Relaxed structures from a DFT study of Bi on Se's site in free-standing monolayer 2H-WSe2

They can include metastable forms and reference structures, such as a clean host or a free molecule. Learned potentials proposed many of the starting structures, and made any amorphous part.

A slab (BiSe71W36, charge +2, net moment 1 μB), relaxed in HSE06:
108
Lattice="19.7233 0 0 -9.8616 17.0809 0 0 0 19" pbc="T T F"
Se -0.005 1.899 7.524
Se 3.284 1.913 7.572
Se 6.578 1.897 7.578
Se 9.861 1.9 7.583
Se 13.148 1.9 7.578
Se 16.44 1.91 7.573
Se -1.654 4.736 7.572
Se 1.65 4.73 7.577
Se 4.932 4.747 7.585
Se 8.22 4.747 7.581
Se 11.505 4.743 7.579
Se 14.785 4.748 7.583
Se -3.289 7.591 7.577
Se -0.001 7.587 7.584
Se 3.29 7.592 7.582
Se 6.576 7.59 7.582
Se 9.859 7.592 7.584
Se 13.149 7.593 7.579
Se -4.933 10.437 7.583
Se -1.641 10.438 7.577
Se 1.647 10.435 7.578
Se 4.931 10.437 7.585
Se 8.22 10.439 7.581
Se 11.505 10.435 7.58
Se -6.572 13.283 7.577
Se -3.285 13.282 7.576
Se 0.001 13.285 7.582
Se 3.292 13.286 7.578
Se 6.577 13.282 7.582
Se 9.859 13.281 7.584
Se -8.232 16.125 7.571
Se -4.935 16.133 7.583
Se -1.64 16.134 7.576
Se 1.647 16.13 7.578
Se 4.934 16.134 7.584
Se 8.234 16.134 7.577
W 3.265 0.012 9.233
W 6.578 -0.001 9.242
W 13.146 0.006 9.243
W 16.453 0.011 9.236
W 0.012 0.061 9.219
W -1.6 2.825 9.222
W 1.592 2.806 9.218
W 4.935 2.847 9.243
W 11.508 2.847 9.245
W 14.792 2.848 9.243
W 8.214 2.85 9.246
W -0.002 5.672 9.236
W 3.287 5.693 9.247
W 6.577 5.692 9.246
W 9.865 5.692 9.246
W 13.141 5.699 9.245
W 16.433 5.695 9.242
W -4.929 8.536 9.244
W -1.65 8.542 9.242
W 1.646 8.538 9.244
W 4.935 8.537 9.248
W 8.215 8.543 9.247
W 11.507 8.538 9.245
W -3.285 11.386 9.242
W 0.005 11.382 9.242
W 3.285 11.39 9.245
W 6.578 11.385 9.248
W 9.864 11.383 9.246
W 13.144 11.39 9.245
W -8.217 14.229 9.242
W -4.928 14.229 9.241
W -1.648 14.238 9.241
W 1.649 14.233 9.243
W 4.935 14.232 9.245
W 8.219 14.235 9.247
W 0.004 17.078 9.243
Se 3.276 1.893 10.896
Se 6.576 1.893 10.909
Se 9.861 1.897 10.906
Se 13.15 1.898 10.91
Se 16.448 1.897 10.898
Se -1.638 4.737 10.898
Se 1.63 4.729 10.895
Se 4.932 4.745 10.91
Se 8.221 4.746 10.911
Se 11.505 4.743 10.912
Se 14.786 4.748 10.906
Se -3.286 7.591 10.91
Se -0.003 7.582 10.898
Se 3.287 7.592 10.911
Se 6.576 7.589 10.912
Se 9.86 7.592 10.909
Se 13.15 7.594 10.911
Se -4.931 10.438 10.905
Se -1.641 10.438 10.907
Se 1.644 10.436 10.909
Se 4.929 10.439 10.909
Se 8.22 10.439 10.913
Se 11.507 10.435 10.911
Se -6.57 13.286 10.908
Se -3.285 13.283 10.907
Se -0.001 13.285 10.902
Se 3.289 13.287 10.909
Se 6.575 13.285 10.911
Se 9.862 13.281 10.909
Se -8.218 16.141 10.897
Se -4.94 16.136 10.895
Se -1.641 16.132 10.907
Se 1.646 16.13 10.908
Se 4.937 16.138 10.899
Se 8.226 16.151 10.896
Bi 0.001 1.898 11.476

A slab (BiSe71W36, charge -1), relaxed in r2SCAN+rVV10:
108
Lattice="19.7951 0 0 -9.8975 17.143 0 0 0 19" pbc="T T F"
Se 3.298 1.898 7.632
Se 6.598 1.902 7.614
Se 9.897 1.903 7.61
Se 13.197 1.9 7.611
Se 16.499 1.897 7.629
Se -1.642 4.765 7.629
Se 1.644 4.765 7.631
Se 4.947 4.761 7.615
Se 8.247 4.76 7.611
Se 11.548 4.76 7.61
Se 14.849 4.76 7.613
Se -3.296 7.62 7.612
Se 0.001 7.617 7.617
Se 3.298 7.621 7.613
Se 6.598 7.619 7.611
Se 9.898 7.619 7.609
Se 13.199 7.618 7.61
Se -4.947 10.476 7.61
Se -1.648 10.476 7.611
Se 1.65 10.477 7.611
Se 4.949 10.477 7.61
Se 8.248 10.477 7.61
Se 11.549 10.477 7.611
Se -6.595 13.334 7.613
Se -3.298 13.334 7.612
Se 0 13.333 7.611
Se 3.299 13.333 7.611
Se 6.597 13.334 7.612
Se 9.899 13.335 7.614
Se -8.242 16.195 7.632
Se -4.95 16.191 7.619
Se -1.65 16.189 7.612
Se 1.649 16.189 7.611
Se 4.951 16.19 7.617
Se 8.244 16.194 7.63
Se 0.001 1.905 7.695
W 1.67 2.87 9.311
W 4.957 2.857 9.28
W 8.25 2.855 9.276
W 11.546 2.854 9.274
W 14.838 2.854 9.277
W 18.127 2.869 9.31
W -3.302 5.722 9.277
W 0 5.728 9.295
W 3.303 5.723 9.279
W 6.599 5.715 9.275
W 9.898 5.713 9.274
W 13.197 5.714 9.274
W -4.947 8.573 9.275
W -1.648 8.576 9.278
W 1.65 8.577 9.279
W 4.949 8.574 9.276
W 8.249 8.571 9.274
W 11.548 8.571 9.274
W -6.595 11.427 9.276
W -3.297 11.429 9.276
W 0.001 11.43 9.276
W 3.299 11.429 9.275
W 6.597 11.427 9.275
W 9.898 11.427 9.275
W -8.241 14.279 9.279
W -4.943 14.283 9.28
W -1.647 14.284 9.276
W 1.648 14.284 9.275
W 4.945 14.282 9.278
W 8.244 14.278 9.278
W -6.586 17.136 9.296
W -3.295 17.139 9.28
W 0 17.141 9.275
W 3.295 17.139 9.277
W 6.588 17.135 9.294
W 9.897 17.12 9.311
Se 6.604 1.903 10.944
Se 9.898 1.903 10.94
Se 13.192 1.902 10.941
Se 4.952 4.764 10.941
Se 8.249 4.762 10.939
Se 11.547 4.761 10.938
Se 14.844 4.762 10.939
Se -3.3 7.623 10.942
Se 0.001 7.634 10.95
Se 3.301 7.625 10.943
Se 6.6 7.62 10.939
Se 9.899 7.618 10.938
Se 13.197 7.618 10.938
Se -4.947 10.475 10.94
Se -1.649 10.48 10.941
Se 1.651 10.48 10.941
Se 4.949 10.477 10.94
Se 8.248 10.475 10.939
Se 11.548 10.475 10.938
Se -6.594 13.329 10.944
Se -3.295 13.33 10.942
Se 0.001 13.333 10.941
Se 3.296 13.331 10.941
Se 6.595 13.329 10.942
Se 9.898 13.329 10.941
Se -1.646 16.188 10.942
Se 1.646 16.188 10.941
Se 4.937 16.182 10.948
Se 3.317 1.902 10.961
Se 16.479 1.902 10.958
Se -1.656 4.779 10.96
Se 1.656 4.781 10.96
Se -8.236 16.176 10.959
Se -4.936 16.183 10.951
Se 8.237 16.175 10.959
Bi 0.001 1.905 11.391

A slab (BiSe71W36, charge -1), relaxed in HSE06:
108
Lattice="19.7233 0 0 -9.8616 17.0809 0 0 0 19" pbc="T T F"
Se 3.286 1.891 7.637
Se 6.575 1.895 7.616
Se 9.862 1.896 7.612
Se 13.149 1.895 7.615
Se 16.439 1.892 7.637
Se -1.637 4.746 7.637
Se 1.637 4.746 7.637
Se 4.929 4.743 7.618
Se 8.217 4.743 7.612
Se 11.506 4.743 7.612
Se 14.795 4.744 7.618
Se -3.284 7.594 7.616
Se 0 7.589 7.623
Se 3.285 7.593 7.616
Se 6.573 7.592 7.612
Se 9.862 7.592 7.61
Se 13.151 7.592 7.612
Se -4.929 10.44 7.612
Se -1.642 10.439 7.614
Se 1.643 10.439 7.614
Se 4.929 10.44 7.612
Se 8.217 10.44 7.612
Se 11.506 10.441 7.612
Se -6.571 13.287 7.615
Se -3.286 13.286 7.614
Se 0 13.285 7.613
Se 3.286 13.286 7.614
Se 6.571 13.287 7.616
Se 9.862 13.288 7.618
Se -8.214 16.137 7.637
Se -4.933 16.134 7.622
Se -1.643 16.131 7.614
Se 1.644 16.131 7.614
Se 4.934 16.134 7.623
Se 8.214 16.137 7.637
Se 0 1.898 7.702
W 9.862 -0.002 9.275
W 4.941 2.846 9.279
W 8.221 2.845 9.274
W 11.503 2.845 9.274
W 14.782 2.846 9.279
W 1.665 2.859 9.314
W 18.059 2.859 9.314
W -3.292 5.703 9.279
W 0 5.707 9.297
W 3.292 5.703 9.28
W 6.576 5.695 9.274
W 9.862 5.694 9.271
W 13.147 5.695 9.274
W -4.93 8.544 9.274
W -1.643 8.547 9.279
W 1.644 8.547 9.279
W 4.93 8.544 9.274
W 8.218 8.541 9.271
W 11.506 8.541 9.271
W -6.571 11.387 9.274
W -3.285 11.388 9.275
W 0 11.39 9.276
W 3.286 11.388 9.275
W 6.572 11.386 9.274
W 9.862 11.386 9.274
W -8.212 14.226 9.279
W -4.925 14.232 9.279
W -1.641 14.233 9.276
W 1.642 14.233 9.276
W 4.925 14.231 9.279
W 8.212 14.226 9.28
W -6.562 17.074 9.297
W -3.282 17.078 9.279
W 3.282 17.078 9.279
W 6.563 17.074 9.297
W 9.861 17.056 9.314
Se 6.582 1.896 10.939
Se 9.862 1.897 10.935
Se 13.142 1.897 10.939
Se 4.936 4.748 10.937
Se 8.22 4.745 10.933
Se 11.504 4.745 10.933
Se 14.788 4.748 10.937
Se -3.289 7.599 10.939
Se 0 7.608 10.946
Se 3.29 7.599 10.939
Se 6.576 7.593 10.933
Se 9.862 7.592 10.931
Se 13.148 7.593 10.933
Se -4.93 10.439 10.935
Se -1.643 10.443 10.938
Se 1.644 10.443 10.938
Se 4.93 10.439 10.936
Se 8.217 10.437 10.933
Se 11.506 10.437 10.933
Se -6.569 13.28 10.939
Se -3.283 13.283 10.938
Se 0 13.285 10.938
Se 3.283 13.283 10.938
Se 6.569 13.28 10.939
Se 9.862 13.28 10.937
Se -4.917 16.124 10.946
Se -1.639 16.13 10.938
Se 1.64 16.13 10.938
Se 4.917 16.124 10.946
Se 3.31 1.895 10.958
Se 16.414 1.896 10.958
Se -1.653 4.765 10.958
Se 1.653 4.765 10.958
Se -8.204 16.114 10.958
Se 8.205 16.114 10.958
Bi 0 1.898 11.39

A slab (BiSe71W36, charge -2, net moment 1 μB), relaxed in r2SCAN+rVV10:
108
Lattice="19.7951 0 0 -9.8975 17.143 0 0 0 19" pbc="T T F"
Se 3.296 1.898 7.631
Se 6.597 1.901 7.616
Se 9.898 1.903 7.609
Se 13.199 1.901 7.615
Se 16.5 1.898 7.63
Se -1.641 4.761 7.635
Se 1.642 4.761 7.635
Se 4.945 4.757 7.618
Se 8.247 4.759 7.612
Se 11.549 4.76 7.612
Se 14.851 4.758 7.617
Se -3.296 7.619 7.614
Se 0 7.614 7.62
Se 3.297 7.619 7.614
Se 6.596 7.618 7.608
Se 9.898 7.619 7.61
Se 13.2 7.618 7.608
Se -4.947 10.475 7.613
Se -1.648 10.475 7.615
Se 1.649 10.475 7.615
Se 4.948 10.475 7.613
Se 8.248 10.478 7.612
Se 11.548 10.478 7.612
Se -6.595 13.336 7.615
Se -3.299 13.334 7.612
Se 0 13.333 7.614
Se 3.299 13.334 7.611
Se 6.596 13.336 7.614
Se 9.898 13.337 7.612
Se -8.242 16.196 7.639
Se -4.952 16.19 7.622
Se -1.649 16.19 7.615
Se 1.65 16.19 7.615
Se 4.953 16.191 7.621
Se 8.244 16.196 7.638
Se 0.001 1.904 7.702
W 3.313 0 9.298
W 9.898 0.003 9.275
W 16.483 0 9.297
W 1.672 2.865 9.315
W 4.953 2.851 9.28
W 8.252 2.852 9.274
W 11.543 2.852 9.274
W 14.843 2.852 9.279
W 18.124 2.865 9.315
W -3.3 5.722 9.279
W 0.001 5.728 9.297
W 3.3 5.722 9.279
W 6.599 5.718 9.273
W 9.898 5.713 9.271
W 13.198 5.718 9.273
W -4.949 8.569 9.274
W -1.649 8.571 9.279
W 1.649 8.571 9.279
W 4.95 8.569 9.274
W 8.244 8.569 9.271
W 11.552 8.569 9.271
W -6.595 11.43 9.274
W -3.298 11.433 9.275
W 0 11.43 9.276
W 3.3 11.433 9.275
W 6.596 11.429 9.274
W 9.898 11.434 9.273
W -4.942 14.28 9.279
W -1.652 14.283 9.276
W 1.652 14.283 9.276
W 4.943 14.281 9.279
W 8.247 14.274 9.279
W 11.549 14.274 9.28
W -3.297 17.14 9.28
W 3.297 17.14 9.279
W 9.898 17.124 9.316
Se 6.604 1.903 10.94
Se 9.898 1.904 10.939
Se 13.192 1.903 10.939
Se 4.952 4.762 10.937
Se 8.249 4.761 10.932
Se 11.547 4.762 10.932
Se 14.844 4.762 10.937
Se -3.301 7.624 10.941
Se 0 7.633 10.949
Se 3.302 7.624 10.941
Se 6.599 7.619 10.936
Se 9.898 7.619 10.931
Se 13.197 7.619 10.936
Se -4.948 10.474 10.935
Se -1.649 10.479 10.937
Se 1.651 10.479 10.937
Se 4.948 10.474 10.935
Se 8.249 10.475 10.932
Se 11.547 10.475 10.932
Se -6.594 13.329 10.941
Se -3.296 13.331 10.941
Se 0 13.333 10.937
Se 3.297 13.331 10.941
Se 6.594 13.329 10.94
Se 9.898 13.328 10.943
Se -4.936 16.181 10.948
Se -1.645 16.189 10.938
Se 1.646 16.189 10.938
Se 4.937 16.182 10.948
Se 3.319 1.903 10.965
Se 16.477 1.902 10.964
Se -1.655 4.778 10.959
Se 1.656 4.778 10.96
Se -8.234 16.175 10.957
Se 8.235 16.174 10.957
Bi 0 1.904 11.392

A slab (BiSe71W36, charge -2, net moment 1 μB), relaxed in r2SCAN+rVV10:
108
Lattice="19.7951 0 0 -9.8975 17.143 0 0 0 19" pbc="T T F"
Se 3.296 1.899 7.633
Se 6.596 1.902 7.614
Se 9.897 1.905 7.612
Se 13.199 1.902 7.613
Se 16.5 1.9 7.633
Se -1.641 4.762 7.636
Se 1.642 4.763 7.635
Se 4.944 4.759 7.618
Se 8.247 4.761 7.611
Se 11.548 4.761 7.611
Se 14.852 4.759 7.617
Se -3.296 7.619 7.611
Se 0 7.618 7.623
Se 3.297 7.619 7.611
Se 6.595 7.619 7.611
Se 9.898 7.619 7.607
Se 13.201 7.62 7.611
Se -4.947 10.477 7.612
Se -1.648 10.477 7.613
Se 1.648 10.477 7.614
Se 4.948 10.477 7.611
Se 8.248 10.479 7.612
Se 11.549 10.479 7.612
Se -6.596 13.338 7.613
Se -3.299 13.336 7.614
Se 0 13.334 7.61
Se 3.3 13.336 7.613
Se 6.597 13.338 7.613
Se 9.898 13.338 7.615
Se -8.244 16.199 7.638
Se -4.952 16.192 7.622
Se -1.65 16.191 7.615
Se 1.651 16.191 7.614
Se 4.953 16.192 7.621
Se 8.245 16.198 7.637
Se 0.001 1.906 7.7
W 3.312 -0.001 9.298
W 6.6 0 9.279
W 9.898 0.002 9.274
W 13.196 -0.001 9.279
W 1.67 2.867 9.315
W 4.955 2.853 9.28
W 8.247 2.856 9.274
W 11.548 2.855 9.273
W 14.84 2.854 9.279
W 18.127 2.866 9.315
W -3.3 5.724 9.279
W 0.001 5.728 9.297
W 3.3 5.725 9.279
W 6.6 5.716 9.273
W 9.897 5.717 9.27
W 13.197 5.715 9.273
W -4.943 8.572 9.273
W -1.655 8.576 9.278
W 1.655 8.575 9.278
W 4.945 8.572 9.273
W 8.25 8.569 9.27
W 11.546 8.569 9.27
W -6.594 11.433 9.274
W -3.297 11.431 9.274
W 0 11.434 9.275
W 3.299 11.431 9.274
W 6.595 11.433 9.273
W 9.898 11.431 9.273
W -8.242 14.278 9.28
W -4.947 14.283 9.279
W -1.646 14.284 9.275
W 1.647 14.284 9.275
W 4.947 14.284 9.278
W 8.243 14.278 9.279
W 6.587 17.141 9.297
W 9.897 17.126 9.316
Se 6.604 1.904 10.941
Se 9.898 1.906 10.935
Se 13.192 1.904 10.941
Se 4.952 4.764 10.937
Se 8.25 4.763 10.933
Se 11.546 4.763 10.932
Se 14.844 4.764 10.937
Se -3.301 7.624 10.943
Se 0 7.637 10.945
Se 3.302 7.624 10.943
Se 6.598 7.621 10.932
Se 9.898 7.619 10.933
Se 13.198 7.621 10.932
Se -4.948 10.476 10.935
Se -1.649 10.481 10.937
Se 1.65 10.482 10.937
Se 4.949 10.476 10.935
Se 8.248 10.475 10.931
Se 11.548 10.475 10.931
Se -6.594 13.33 10.942
Se -3.296 13.332 10.938
Se 0 13.334 10.939
Se 3.297 13.333 10.938
Se 6.595 13.33 10.941
Se 9.898 13.329 10.939
Se -4.936 16.183 10.948
Se -1.645 16.19 10.937
Se 1.646 16.19 10.937
Se 4.937 16.183 10.948
Se 3.319 1.904 10.963
Se 16.477 1.904 10.962
Se -1.655 4.78 10.959
Se 1.656 4.781 10.96
Se -8.236 16.176 10.959
Se 8.236 16.176 10.959
Bi 0.001 1.906 11.393

A slab (BiSe71W36, charge +1, net moment 2 μB), relaxed in rev-vdW-DF2:
108
Lattice="19.8263 0 0 -9.9132 17.1701 0 0 0 19" pbc="T T F"
Se 0.001 1.908 7.534
Se 3.299 1.918 7.562
Se 6.61 1.908 7.56
Se 9.913 1.908 7.563
Se 13.215 1.908 7.559
Se 16.526 1.918 7.561
Se -1.659 4.761 7.56
Se 1.658 4.761 7.561
Se 4.961 4.772 7.563
Se 8.262 4.77 7.559
Se 11.564 4.77 7.559
Se 14.866 4.772 7.562
Se -3.306 7.633 7.559
Se 0 7.627 7.566
Se 3.306 7.634 7.559
Se 6.61 7.632 7.559
Se 9.913 7.631 7.562
Se 13.217 7.632 7.559
Se -4.957 10.493 7.563
Se -1.652 10.493 7.558
Se 1.653 10.493 7.558
Se 4.957 10.493 7.562
Se 8.261 10.492 7.559
Se 11.566 10.492 7.559
Se 9.913 13.349 7.563
Se -6.608 13.352 7.56
Se -3.305 13.355 7.559
Se 0 13.355 7.563
Se 3.305 13.355 7.558
Se 6.608 13.353 7.559
Se -8.273 16.216 7.562
Se -4.961 16.219 7.567
Se -1.653 16.217 7.559
Se 1.652 16.216 7.558
Se 4.96 16.218 7.566
Se 8.272 16.215 7.561
W -0.001 0.044 9.235
W 3.29 0.008 9.243
W 6.611 0.002 9.244
W 13.214 0.002 9.243
W 16.536 0.008 9.241
W -1.614 2.839 9.234
W 1.614 2.841 9.235
W 4.96 2.863 9.243
W 8.259 2.864 9.244
W 11.566 2.864 9.243
W 14.865 2.863 9.242
W -3.308 5.727 9.242
W 0 5.708 9.241
W 3.308 5.727 9.242
W 6.614 5.727 9.242
W 9.914 5.722 9.243
W 13.212 5.726 9.242
W -1.656 8.587 9.242
W 1.656 8.587 9.242
W 4.959 8.584 9.243
W 8.26 8.586 9.243
W 11.567 8.585 9.243
W 14.868 8.583 9.243
W -3.302 11.447 9.242
W 0.001 11.443 9.242
W 3.302 11.449 9.242
W 6.611 11.447 9.243
W 9.913 11.44 9.243
W 13.215 11.447 9.244
W -8.26 14.304 9.243
W -4.956 14.305 9.244
W -1.655 14.31 9.243
W 1.655 14.31 9.242
W 4.957 14.304 9.243
W 8.26 14.304 9.243
W 0 17.168 9.242
Se 3.3 1.908 10.92
Se 6.61 1.907 10.927
Se 9.913 1.907 10.924
Se 13.215 1.907 10.927
Se 16.525 1.907 10.921
Se -1.65 4.767 10.92
Se 1.65 4.767 10.92
Se 4.961 4.773 10.924
Se 8.263 4.77 10.927
Se 11.564 4.77 10.927
Se 14.865 4.772 10.924
Se -3.305 7.633 10.926
Se 0 7.627 10.919
Se 3.305 7.634 10.926
Se 6.61 7.632 10.927
Se 9.913 7.631 10.924
Se 13.216 7.632 10.927
Se -4.956 10.493 10.924
Se -1.651 10.494 10.926
Se 1.652 10.494 10.926
Se 4.956 10.494 10.923
Se 8.261 10.491 10.927
Se 11.565 10.491 10.927
Se 9.913 13.348 10.924
Se -6.607 13.353 10.928
Se -3.303 13.354 10.927
Se 0 13.354 10.922
Se 3.304 13.355 10.926
Se 6.607 13.353 10.927
Se -8.264 16.22 10.921
Se -4.961 16.218 10.92
Se -1.652 16.216 10.927
Se 1.652 16.215 10.926
Se 4.96 16.218 10.919
Se 8.262 16.22 10.92
Bi 0.001 1.909 11.466

A slab (BiSe71W36, net moment 1 μB), relaxed in rev-vdW-DF2:
108
Lattice="19.8263 0 0 -9.9132 17.1701 0 0 0 19" pbc="T T F"
Se -0.001 1.895 7.595
Se 3.28 1.908 7.592
Se 6.6 1.907 7.574
Se 9.913 1.909 7.573
Se 13.226 1.908 7.574
Se 16.547 1.909 7.593
Se -1.655 4.776 7.561
Se 1.654 4.774 7.562
Se 4.953 4.765 7.573
Se 8.258 4.765 7.57
Se 11.567 4.765 7.57
Se 14.872 4.765 7.572
Se -3.305 7.637 7.562
Se 0 7.635 7.568
Se 3.305 7.636 7.562
Se 6.608 7.627 7.565
Se 9.913 7.625 7.565
Se 13.218 7.628 7.564
Se -4.955 10.493 7.563
Se -1.652 10.499 7.561
Se 1.653 10.499 7.561
Se 4.956 10.493 7.564
Se 8.259 10.488 7.562
Se 11.567 10.488 7.562
Se 9.913 13.345 7.564
Se -6.606 13.352 7.565
Se -3.304 13.359 7.565
Se 0.001 13.36 7.567
Se 3.305 13.359 7.566
Se 6.607 13.353 7.566
Se -8.264 16.209 7.577
Se -4.964 16.22 7.576
Se -1.655 16.221 7.571
Se 1.656 16.221 7.572
Se 4.965 16.221 7.577
Se 8.266 16.211 7.58
W -3.301 5.733 9.246
W -0.002 5.721 9.249
W 3.3 5.732 9.247
W 6.607 5.723 9.249
W 9.913 5.719 9.249
W 13.219 5.724 9.249
W -4.957 8.586 9.245
W -1.656 8.594 9.244
W 1.655 8.594 9.244
W 4.957 8.585 9.245
W 8.26 8.581 9.245
W 11.566 8.581 9.245
W -6.608 11.442 9.244
W -3.303 11.45 9.244
W 0 11.45 9.244
W 3.304 11.45 9.245
W 6.608 11.443 9.245
W 9.913 11.437 9.244
W -4.955 14.306 9.249
W -1.653 14.31 9.249
W 1.654 14.31 9.249
W 8.263 14.293 9.248
W 11.565 14.293 9.247
W 6.606 0.001 9.255
W 9.913 0 9.252
W 13.222 0.001 9.256
W -1.605 2.897 9.256
W 1.604 2.89 9.253
W 4.952 2.861 9.257
W 8.257 2.86 9.254
W 11.569 2.86 9.254
W 14.874 2.863 9.257
W 4.956 14.307 9.25
W -6.623 17.15 9.263
W -9.908 17.16 9.279
W 6.623 17.153 9.264
Se 3.278 1.905 10.926
Se 6.603 1.907 10.938
Se 9.913 1.908 10.934
Se 13.223 1.908 10.938
Se 16.547 1.909 10.927
Se -1.648 4.797 10.943
Se 1.644 4.793 10.94
Se 4.952 4.773 10.931
Se 8.259 4.769 10.931
Se 11.567 4.77 10.931
Se 14.873 4.775 10.931
Se -3.304 7.641 10.927
Se 0 7.641 10.922
Se 3.304 7.64 10.928
Se 6.608 7.632 10.928
Se 9.913 7.629 10.927
Se 13.218 7.632 10.928
Se -4.955 10.493 10.925
Se -1.652 10.499 10.927
Se 1.652 10.498 10.927
Se 4.956 10.493 10.926
Se 8.26 10.487 10.926
Se 11.567 10.487 10.926
Se -6.606 13.346 10.928
Se 6.607 13.347 10.929
Se 9.914 13.338 10.928
Se -3.303 13.353 10.93
Se 0 13.355 10.928
Se 3.304 13.354 10.93
Se -8.257 16.186 10.949
Se -4.956 16.21 10.936
Se -1.652 16.216 10.933
Se 1.653 16.216 10.933
Se 4.956 16.211 10.937
Se 8.261 16.189 10.948
Bi -0.002 1.888 11.439

A slab (BiSe71W36, charge -1), relaxed in rev-vdW-DF2:
108
Lattice="19.8263 0 0 -9.9132 17.1701 0 0 0 19" pbc="T T F"
Se 3.299 1.903 7.612
Se 6.607 1.904 7.589
Se 9.912 1.906 7.583
Se 13.218 1.903 7.586
Se 16.527 1.902 7.61
Se -1.644 4.77 7.61
Se 1.645 4.77 7.612
Se 4.952 4.768 7.59
Se 8.259 4.768 7.584
Se 11.567 4.767 7.583
Se 14.874 4.767 7.589
Se -3.3 7.632 7.587
Se 0.001 7.629 7.594
Se 3.301 7.633 7.588
Se 6.606 7.631 7.584
Se 9.913 7.631 7.582
Se 13.22 7.631 7.583
Se -4.954 10.494 7.584
Se -1.651 10.494 7.585
Se 1.651 10.494 7.585
Se 4.955 10.494 7.583
Se 8.26 10.496 7.583
Se 11.567 10.496 7.584
Se -6.605 13.357 7.588
Se -3.304 13.356 7.586
Se -0.001 13.355 7.584
Se 3.303 13.356 7.585
Se 6.606 13.357 7.587
Se 9.914 13.359 7.59
Se -8.258 16.224 7.613
Se -4.96 16.218 7.595
Se -1.654 16.215 7.586
Se 1.651 16.215 7.585
Se 4.959 16.217 7.593
Se 8.259 16.223 7.611
Se 0.001 1.909 7.675
W 1.669 2.874 9.311
W 4.965 2.861 9.272
W 8.262 2.859 9.265
W 11.563 2.859 9.264
W 14.861 2.859 9.269
W 18.158 2.873 9.309
W -3.308 5.732 9.27
W 0 5.74 9.291
W 3.307 5.733 9.272
W 6.609 5.724 9.265
W 9.913 5.723 9.262
W 13.217 5.723 9.263
W -4.955 8.588 9.264
W -1.651 8.591 9.27
W 1.651 8.592 9.27
W 4.955 8.589 9.265
W 8.261 8.586 9.262
W 11.566 8.585 9.262
W -6.605 11.447 9.265
W -3.302 11.448 9.265
W 0 11.45 9.266
W 3.303 11.448 9.265
W 6.606 11.446 9.265
W 9.913 11.447 9.265
W -8.254 14.302 9.272
W -4.951 14.307 9.271
W -1.65 14.307 9.267
W 1.65 14.307 9.266
W 4.951 14.306 9.269
W 8.256 14.301 9.271
W -6.595 17.164 9.292
W -3.3 17.167 9.271
W -0.001 17.168 9.265
W 3.299 17.166 9.269
W 6.596 17.163 9.289
W 9.912 17.152 9.31
Se 9.913 1.906 10.946
Se 13.211 1.905 10.949
Se 4.96 4.773 10.949
Se 8.262 4.77 10.944
Se 11.564 4.769 10.942
Se 14.867 4.771 10.947
Se -3.306 7.638 10.949
Se 6.61 7.633 10.944
Se 9.914 7.631 10.941
Se 13.218 7.632 10.943
Se -4.955 10.493 10.946
Se -1.652 10.498 10.948
Se 1.652 10.499 10.948
Se 4.956 10.495 10.946
Se 8.261 10.492 10.944
Se 11.566 10.492 10.943
Se 6.604 13.35 10.949
Se -3.3 13.352 10.949
Se 0 13.355 10.948
Se 3.3 13.353 10.948
Se 9.913 13.351 10.949
Se -1.648 16.214 10.949
Se 1.647 16.213 10.948
Se 3.324 1.905 10.972
Se 6.615 1.906 10.951
Se 16.502 1.905 10.969
Se -1.659 4.79 10.971
Se 1.659 4.791 10.971
Se 0 7.65 10.959
Se 3.306 7.64 10.951
Se -6.603 13.35 10.951
Se -8.248 16.201 10.971
Se -4.942 16.208 10.96
Se 4.941 16.207 10.957
Se 8.247 16.2 10.97
Bi 0 1.909 11.418
